Relaxed crystal structures

ZrNbIr2Sn2 (R3m), relaxed in r2SCAN:
{"group": "R3m", "cell": {"a": 4.423, "c": 21.936}, "sites": [["Nb", "3a", 0, 0, 0], ["Zr", "3a", 0, 0, 0.5027], ["Ir", "3a", 0, 0, 0.1235], ["Ir", "3a", 0, 0, 0.6288], ["Sn", "3a", 0, 0, 0.2518], ["Sn", "3a", 0, 0, 0.7498]]}

HfZrIr2Sn2 (P-6), relaxed in r2SCAN:
{"group": "P-6", "cell": {"a": 7.331, "c": 7.372}, "sites": [["Hf", "3j", 0.6146, 0.0179, 0], ["Zr", "3k", 0.5945, 0.9806, 0.5], ["Ir", "1a", 0, 0, 0], ["Ir", "1b", 0, 0, 0.5], ["Ir", "2h", "1/3", "2/3", 0.2059], ["Ir", "2i", "2/3", "1/3", 0.2812], ["Sn", "6l", 0.2699, -0.0011, 0.2498]]}

Nb2OsIrSn2 (R3m), relaxed in r2SCAN:
{"group": "R3m", "cell": {"a": 4.392, "c": 21.549}, "sites": [["Nb", "3a", 0, 0, 0], ["Nb", "3a", 0, 0, 0.4979], ["Os", "3a", 0, 0, 0.1245], ["Ir", "3a", 0, 0, 0.6247], ["Sn", "3a", 0, 0, 0.249], ["Sn", "3a", 0, 0, 0.7489]]}

HfTiIr2Sn2 (P-6), relaxed in r2SCAN:
{"group": "P-6", "cell": {"a": 7.263, "c": 7.196}, "sites": [["Hf", "3j", 0.6168, 0.0218, 0], ["Ti", "3k", 0.6006, 0.9846, 0.5], ["Ir", "1a", 0, 0, 0], ["Ir", "1b", 0, 0, 0.5], ["Ir", "2h", "1/3", "2/3", 0.2136], ["Ir", "2i", "2/3", "1/3", 0.2999], ["Sn", "6l", 0.2737, -0.002, 0.2569]]}

HfIr2Sn2Sb (R3m), relaxed in r2SCAN:
{"group": "R3m", "cell": {"a": 4.485, "c": 22.018}, "sites": [["Hf", "3a", 0, 0, 0], ["Sn", "3a", 0, 0, 0.4976], ["Ir", "3a", 0, 0, 0.1237], ["Ir", "3a", 0, 0, 0.6243], ["Sb", "3a", 0, 0, 0.253], ["Sn", "3a", 0, 0, 0.7479]]}

HfIr2Sn2Sb (P3m1), relaxed in r2SCAN:
{"group": "P3m1", "cell": {"a": 4.485, "c": 21.9}, "sites": [["Sn", "1a", 0, 0, 0], ["Sb", "1c", "2/3", "1/3", 0.0875], ["Ir", "1a", 0, 0, 0.1268], ["Hf", "1b", "1/3", "2/3", 0.1676], ["Sb", "1a", 0, 0, 0.2512], ["Ir", "1b", "1/3", "2/3", 0.2913], ["Hf", "1c", "2/3", "1/3", 0.3329], ["Sb", "1b", "1/3", "2/3", 0.4163], ["Ir", "1c", "2/3", "1/3", 0.4563], ["Hf", "1a", 0, 0, 0.4991], ["Sn", "1c", "2/3", "1/3", 0.5801], ["Ir", "1a", 0, 0, 0.6226], ["Sn", "1b", "1/3", "2/3", 0.6652], ["Sn", "1a", 0, 0, 0.7506], ["Ir", "1b", "1/3", "2/3", 0.7925], ["Sn", "1c", "2/3", "1/3", 0.8344], ["Sn", "1b", "1/3", "2/3", 0.918], ["Ir", "1c", "2/3", "1/3", 0.9614]]}

ZrIr2Sn2Sb (P3m1), relaxed in r2SCAN:
{"group": "P3m1", "cell": {"a": 4.498, "c": 21.931}, "sites": [["Sn", "1a", 0, 0, 0], ["Sb", "1c", "2/3", "1/3", 0.0873], ["Ir", "1a", 0, 0, 0.1261], ["Zr", "1b", "1/3", "2/3", 0.1678], ["Sb", "1a", 0, 0, 0.2514], ["Ir", "1b", "1/3", "2/3", 0.2918], ["Zr", "1c", "2/3", "1/3", 0.3338], ["Sb", "1b", "1/3", "2/3", 0.4173], ["Ir", "1c", "2/3", "1/3", 0.4578], ["Zr", "1a", 0, 0, 0.5005], ["Sn", "1c", "2/3", "1/3", 0.5821], ["Ir", "1a", 0, 0, 0.6251], ["Sn", "1b", "1/3", "2/3", 0.6667], ["Sn", "1a", 0, 0, 0.7521], ["Ir", "1b", "1/3", "2/3", 0.7937], ["Sn", "1c", "2/3", "1/3", 0.835], ["Sn", "1b", "1/3", "2/3", 0.9188], ["Ir", "1c", "2/3", "1/3", 0.9617]]}

HfIr2Sn2Sb (P-4m2), relaxed in r2SCAN:
{"group": "P-4m2", "cell": {"a": 4.455, "c": 19.23}, "sites": [["Hf", "1a", 0, 0, 0], ["Sb", "1b", 0.5, 0.5, 0], ["Ir", "2g", 0, 0.5, 0.0822], ["Hf", "2f", 0.5, 0.5, 0.1652], ["Sb", "2e", 0, 0, 0.163], ["Ir", "2g", 0, 0.5, 0.7557], ["Sn", "2e", 0, 0, 0.3329], ["Sn", "2f", 0.5, 0.5, 0.3306], ["Ir", "2g", 0, 0.5, 0.4161], ["Sn", "1c", 0.5, 0.5, 0.5], ["Sn", "1d", 0, 0, 0.5]]}

NbIr2Sn2Sb (P3m1), relaxed in r2SCAN:
{"group": "P3m1", "cell": {"a": 4.437, "c": 21.999}, "sites": [["Sn", "1a", 0, 0, 0], ["Sb", "1c", "2/3", "1/3", 0.0866], ["Ir", "1a", 0, 0, 0.1302], ["Nb", "1b", "1/3", "2/3", 0.1686], ["Sn", "1a", 0, 0, 0.2515], ["Ir", "1b", "1/3", "2/3", 0.2889], ["Nb", "1c", "2/3", "1/3", 0.33], ["Sn", "1b", "1/3", "2/3", 0.4113], ["Ir", "1c", "2/3", "1/3", 0.4498], ["Nb", "1a", 0, 0, 0.4916], ["Sn", "1c", "2/3", "1/3", 0.5709], ["Ir", "1a", 0, 0, 0.6113], ["Sn", "1b", "1/3", "2/3", 0.6564], ["Sb", "1a", 0, 0, 0.7402], ["Ir", "1b", "1/3", "2/3", 0.7869], ["Sn", "1c", "2/3", "1/3", 0.8302], ["Sb", "1b", "1/3", "2/3", 0.9133], ["Ir", "1c", "2/3", "1/3", 0.959]]}
